Relaxed surfaces of Sr2Sb (I4/mmm)

Miller indices refer to the conventional cell with roughly a = 5.1 Å, c = 17.8 Å. A slab's termination, or an adsorbate's site, needn't be the most stable one. Unless it was free, the lattice is the bulk crystal's, which may come from another functional.

A (110) slab with Sr20 beyond the crystal's formula (Sb8Sr36), relaxed in r2SCAN+rVV10:
44
Lattice="9.5525 0 0 -4.3009 13.1562 0 0 0 29.5656" pbc="T T F"
Sr 3.994 9.743 7.156
Sr 1.425 3.912 7.42
Sr -2.25 12.624 7.64
Sr 7.588 0.907 7.652
Sr -2.179 8.733 9.71
Sr 1.037 11.261 9.785
Sr 4.297 2.135 9.918
Sr 7.548 4.639 9.89
Sr 4.748 11.472 10.803
Sr 0.517 1.718 10.927
Sr 3.415 8.161 10.931
Sr 1.864 4.923 11.309
Sb 6.166 8.935 12.949
Sr 6.642 1.165 13.041
Sb 1.755 10.684 12.977
Sr -1.364 12.048 12.972
Sb 3.503 2.465 13.144
Sb -0.921 4.2 13.132
Sr -0.267 7.745 13.184
Sr 5.508 5.401 13.253
Sr 4.627 11.507 14.566
Sr 0.656 1.645 14.783
Sr 3.282 8.223 14.783
Sr 1.937 4.938 14.999
Sr 1.057 11.045 16.313
Sb 7.362 0.825 16.421
Sr -2.721 8.7 16.381
Sb -2.067 12.245 16.434
Sr 4.224 2.124 16.525
Sr 7.928 4.398 16.593
Sb 4.81 5.761 16.589
Sb 0.399 7.51 16.616
Sr 4.7 11.522 18.257
Sr 0.796 1.571 18.638
Sr 3.15 8.284 18.634
Sr 1.816 4.973 18.762
Sr 6.568 1.154 19.648
Sr -0.984 11.806 19.676
Sr 5.527 5.184 19.781
Sr -0.809 7.712 19.855
Sr 3.277 2.382 21.914
Sr -0.738 3.821 21.925
Sr 5.139 12.533 22.146
Sr 2.57 6.703 22.409

A (110) slab with Sr8 beyond the crystal's formula (Sb12Sr32), relaxed in r2SCAN+rVV10:
44
Lattice="7.0828 0 0 0 17.7437 0 0 0 29.5656" pbc="T T F"
Sr 5.999 3.378 8.093
Sr 2.457 5.493 8.093
Sr 2.204 1.131 8.496
Sr 5.746 7.741 8.496
Sr 2.302 9.249 9.336
Sr 5.843 17.367 9.336
Sb 0.06 2.373 11.211
Sb 3.601 6.499 11.211
Sr 6.991 12.013 11.446
Sr 3.45 14.602 11.446
Sr 3.663 3.19 11.47
Sr 0.121 5.682 11.47
Sb 3.51 11.384 11.471
Sb 7.051 15.231 11.471
Sr 5.307 8.886 12.82
Sr 1.766 17.729 12.82
Sr 1.798 8.895 12.99
Sr 5.339 17.72 12.99
Sr 0.048 3.122 14.745
Sr 3.59 5.75 14.745
Sb 3.541 2.35 14.756
Sb 0 6.522 14.756
Sb 0 11.223 14.809
Sr 3.59 11.993 14.82
Sr 0.048 14.622 14.82
Sb 3.541 15.392 14.809
Sr 5.337 0.023 16.578
Sr 1.796 8.849 16.578
Sr 1.763 0.014 16.742
Sr 5.305 8.858 16.742
Sb 7.051 2.512 18.094
Sr 3.447 3.142 18.119
Sr 6.989 5.73 18.119
Sb 3.51 6.36 18.094
Sr 0.118 12.061 18.097
Sr 3.659 14.554 18.097
Sb 3.6 11.246 18.352
Sb 0.058 15.369 18.352
Sr 5.841 0.381 20.232
Sr 2.3 8.491 20.232
Sr 5.744 10 21.073
Sr 2.203 16.616 21.073
Sr 2.456 12.248 21.471
Sr 5.997 14.367 21.471

A (110) slab with Sr12 beyond the crystal's formula (Sb8Sr28), relaxed in r2SCAN+rVV10:
36
Lattice="9.5525 0 0 4.3009 13.1562 0 0 0 26.0242" pbc="T T F"
Sr 6.163 7.864 7.639
Sr 5.065 11.87 7.639
Sr 6.145 2.948 7.667
Sr 10.334 3.63 7.667
Sb 3.435 9.07 9.42
Sb 7.793 10.664 9.42
Sr 9.862 7.903 9.632
Sr 10.918 11.832 9.632
Sr 3.258 1.026 9.841
Sr 3.669 5.552 9.841
Sr 8.931 1.578 10.968
Sr 7.548 5 10.968
Sr 6.247 8.264 11.247
Sr 4.981 11.47 11.247
Sb 2.214 0.808 13.012
Sr 5.398 2.198 13.012
Sr 1.529 4.38 13.012
Sb 4.713 5.77 13.012
Sb 9.121 7.47 13.012
Sr 12.24 8.715 13.012
Sr 8.54 11.019 13.012
Sb 11.659 12.264 13.012
Sr 6.247 8.264 14.777
Sr 4.981 11.47 14.777
Sr 8.931 1.578 15.057
Sr 7.548 5 15.057
Sr 3.258 1.026 16.183
Sr 3.669 5.552 16.183
Sr 9.862 7.903 16.393
Sr 10.918 11.832 16.393
Sb 3.435 9.07 16.604
Sb 7.793 10.664 16.604
Sr 6.145 2.948 18.357
Sr 10.334 3.63 18.357
Sr 6.163 7.864 18.385
Sr 5.065 11.87 18.385

A (110) slab with Sr10 beyond the crystal's formula (Sb12Sr34), relaxed in r2SCAN+rVV10:
46
Lattice="9.5525 0 0 -4.3009 13.1562 0 0 0 29.5656" pbc="T T F"
Sr 6.619 1.454 8.179
Sr -0.509 6.323 8.249
Sr -0.87 11.35 8.174
Sr 4.495 4.907 8.287
Sr 1.186 2.091 9.02
Sr 2.81 8.242 9.232
Sr 4.667 11.723 9.257
Sb 0.289 7.586 11.339
Sr -2.779 8.677 11.257
Sb -2.06 12.303 11.255
Sb 7.35 0.855 11.396
Sr 7.836 4.304 11.442
Sb 4.911 5.763 11.397
Sr 4.27 2.045 11.502
Sr 1.036 11.084 11.556
Sr 1.93 4.951 12.556
Sr 3.253 8.204 12.991
Sr 4.636 11.484 12.974
Sr 0.671 1.602 13.088
Sr 5.501 5.414 14.742
Sr -0.314 7.718 14.72
Sb 6.131 8.989 14.725
Sr 6.678 1.164 14.824
Sb 3.517 2.418 14.801
Sb -0.891 4.16 14.764
Sb 1.747 10.745 14.841
Sr -1.361 12.016 14.846
Sr 1.955 4.976 16.478
Sr 3.241 8.251 16.591
Sr 4.625 11.53 16.575
Sr 0.695 1.627 17.009
Sr -2.711 8.651 18.01
Sr 4.342 2.274 18.124
Sr 7.909 4.533 18.063
Sb 7.267 0.815 18.169
Sb 4.828 5.723 18.17
Sb -1.964 12.148 18.226
Sb 0.385 7.431 18.311
Sr 1.104 11.058 18.309
Sr 3.21 8.012 20.308
Sr 5.067 11.492 20.334
Sr 1.44 4.487 20.546
Sr 3.135 0.255 21.316
Sr 7.683 1.671 21.278
Sr 5.559 5.124 21.387
Sr -0.805 8.384 21.392

A (110) slab with Sr16 beyond the crystal's formula (Sb10Sr36), relaxed in r2SCAN+rVV10:
46
Lattice="9.5525 0 0 -4.3009 13.1562 0 0 0 29.5656" pbc="T T F"
Sr 3.192 9.038 7.408
Sr -2.321 12.7 7.607
Sr 7.425 0.728 7.65
Sr 1.582 4.536 7.653
Sb 0.553 7.358 9.446
Sr -2.509 8.722 9.523
Sr 0.746 10.956 9.82
Sr 4.355 2.113 9.939
Sr 7.652 4.787 9.861
Sr 4.545 11.502 10.716
Sr 0.484 1.756 10.858
Sr 3.397 8.126 11.122
Sr 1.963 4.917 11.406
Sb 6.188 8.958 12.917
Sr 6.648 1.162 13.039
Sb 1.719 10.676 12.986
Sr -1.423 12.056 12.964
Sb -0.882 4.213 13.118
Sr -0.266 7.738 13.067
Sb 3.521 2.435 13.17
Sr 5.552 5.387 13.276
Sr 4.612 11.489 14.528
Sr 0.656 1.645 14.783
Sr 3.282 8.223 14.783
Sr 1.953 4.957 15.038
Sr 1.012 11.058 16.29
Sb 7.344 0.854 16.396
Sb -2.106 12.233 16.448
Sr 4.217 2.127 16.527
Sr -2.722 8.707 16.499
Sr 7.987 4.389 16.601
Sb 4.846 5.769 16.58
Sb 0.376 7.488 16.649
Sr 4.601 11.529 18.159
Sr 3.167 8.319 18.444
Sr 0.829 1.533 18.708
Sr 2.02 4.943 18.849
Sr 6.51 1.177 19.626
Sr 5.819 5.489 19.746
Sr -1.087 11.658 19.705
Sr -0.479 7.724 20.043
Sb 6.012 9.087 20.119
Sr 3.44 2.561 21.915
Sr 4.983 11.91 21.912
Sr -0.667 3.745 21.959
Sr 3.372 7.407 22.157

A (110) slab with Sb beyond the crystal's formula (Sb14Sr26), relaxed in r2SCAN+rVV10:
40
Lattice="9.5525 0 0 -4.3009 13.1562 0 0 0 26.0242" pbc="T T F"
Sr 3.946 9.878 7.023
Sr 0.16 0.479 7.572
Sr 2.471 6.113 7.577
Sb 1.315 3.294 8.351
Sr 4.187 2.14 9.548
Sr 7.995 4.444 9.548
Sb 7.184 0.823 9.631
Sb 4.995 5.753 9.637
Sb 0.409 7.593 9.641
Sb -2.088 12.14 9.636
Sr -2.626 8.674 9.749
Sr 0.949 11.058 9.746
Sr 0.628 1.627 11.147
Sr 3.309 8.219 11.13
Sr 4.568 11.516 11.13
Sr 1.999 4.952 11.151
Sr 6.587 1.134 13.01
Sb 3.467 2.417 13.012
Sb -0.841 4.162 13.012
Sr 5.592 5.444 13.014
Sr -0.234 7.773 13.013
Sb 6.134 8.998 13.013
Sb 1.743 10.736 13.011
Sr -1.442 11.962 13.011
Sr 0.627 1.626 14.873
Sr 1.998 4.951 14.877
Sr 3.31 8.218 14.895
Sr 4.568 11.515 14.894
Sr -2.624 8.676 16.278
Sr 0.951 11.06 16.275
Sb 7.183 0.825 16.387
Sb 4.994 5.755 16.393
Sb 0.412 7.594 16.389
Sb -2.084 12.141 16.383
Sr 4.184 2.134 16.476
Sr 7.991 4.438 16.477
Sb 1.311 3.284 17.674
Sr 0.155 0.466 18.447
Sr 2.466 6.099 18.453
Sr 3.931 9.856 19.001

A (110) slab with Sr2 beyond the crystal's formula (Sb8Sr18), relaxed in r2SCAN+rVV10:
26
Lattice="7.0828 0 0 -3.5414 8.8718 0 0 0 29.5656" pbc="T T F"
Sr 1.828 0 7.539
Sr 5.254 0 7.539
Sb 3.541 2.352 9.455
Sb 0 6.52 9.455
Sr 0 3.209 9.629
Sr 3.541 5.663 9.629
Sr 1.78 0 11.186
Sr 5.303 0 11.186
Sb 0 2.395 13.021
Sr 3.541 3.132 13.029
Sr 0 5.74 13.029
Sb 3.541 6.477 13.021
Sr 1.771 0 14.783
Sr 5.312 0 14.783
Sb 3.541 2.395 16.545
Sr 0 3.132 16.536
Sr 3.541 5.74 16.536
Sb 0 6.477 16.545
Sr 1.762 0 18.38
Sr 5.321 0 18.38
Sr 3.541 3.209 19.937
Sr 0 5.663 19.937
Sb 0 2.352 20.111
Sb 3.541 6.52 20.111
Sr 1.713 0 22.027
Sr 5.37 0 22.027

A (110) slab with Sr2 beyond the crystal's formula (Sb14Sr30), relaxed in r2SCAN+rVV10:
44
Lattice="9.5525 0 0 -4.3009 13.1562 0 0 0 29.5656" pbc="T T F"
Sr 4.859 12.096 7.845
Sb 7.252 0.867 9.692
Sr 4.235 2.183 9.675
Sr 7.825 4.223 9.657
Sb 4.986 5.648 9.676
Sb -2.02 12.209 9.69
Sr -2.53 8.597 9.773
Sr 1.056 11.238 9.79
Sr 1.934 5.055 10.843
Sr 3.333 8.238 10.861
Sr 0.677 1.618 11.1
Sr 4.658 11.507 11.419
Sb 3.517 2.386 12.989
Sb -0.893 4.163 12.967
Sr 5.541 5.426 12.986
Sr 6.645 1.182 13.088
Sr -0.249 7.772 13.082
Sb 6.152 8.984 13.081
Sb 1.759 10.752 13.078
Sr -1.361 12.008 13.119
Sr 1.973 4.919 14.583
Sr 0.656 1.645 14.783
Sr 3.282 8.223 14.783
Sr 4.592 11.526 14.982
Sr 7.925 4.437 16.446
Sr 4.22 2.107 16.477
Sb 4.806 5.694 16.488
Sb 0.413 7.462 16.485
Sr -2.739 8.674 16.484
Sb 7.348 0.903 16.577
Sr 1.024 11.019 16.58
Sb -2.095 12.282 16.599
Sr 1.907 4.938 18.146
Sr 0.635 1.671 18.466
Sr 3.232 8.207 18.705
Sr 4.63 11.39 18.723
Sr 5.509 5.208 19.776
Sr -0.458 7.848 19.792
Sr 6.631 1.106 19.891
Sb 3.613 2.422 19.873
Sb -0.968 4.236 19.875
Sb 1.578 10.797 19.89
Sr -1.261 12.223 19.908
Sr 1.705 4.349 21.721

A (110) slab with Sr18 beyond the crystal's formula (Sb8Sr34), relaxed in r2SCAN+rVV10:
42
Lattice="9.5525 0 0 -4.3009 13.1562 0 0 0 29.5656" pbc="T T F"
Sr 1.493 3.194 7.17
Sr 7.899 0.289 7.785
Sr 1.069 7.472 7.774
Sr 7.843 4.551 9.585
Sr -2.744 8.63 9.657
Sr 4.562 2.121 9.851
Sr 0.598 11.164 9.875
Sr 1.989 4.922 10.913
Sr 0.723 1.634 10.967
Sr 3.205 8.293 11.149
Sr 4.529 11.49 11.235
Sb -0.86 4.146 12.941
Sb 3.535 2.374 13.04
Sr 5.576 5.426 13.022
Sr -0.324 7.739 13.019
Sr 6.673 1.161 13.115
Sb 6.12 9.017 13.065
Sb 1.706 10.764 13.106
Sr -1.422 11.991 13.251
Sr 1.997 4.948 14.634
Sr 0.656 1.645 14.783
Sr 3.282 8.223 14.783
Sr 4.568 11.497 14.932
Sr 7.987 4.454 16.315
Sb 7.331 0.915 16.525
Sr 4.192 2.128 16.45
Sb 4.859 5.681 16.459
Sb 0.444 7.428 16.501
Sr -2.664 8.706 16.547
Sr 0.988 11.019 16.543
Sb -2.128 12.3 16.625
Sr 2.036 4.955 18.331
Sr 3.36 8.153 18.416
Sr 0.59 1.655 18.598
Sr 4.576 11.523 18.653
Sr 6.304 1.168 19.714
Sr 5.967 5.281 19.691
Sr -0.244 7.815 19.909
Sr -1.279 11.894 19.98
Sr 2.967 3 21.78
Sr 5.496 8.973 21.791
Sr 9.373 0.095 22.396
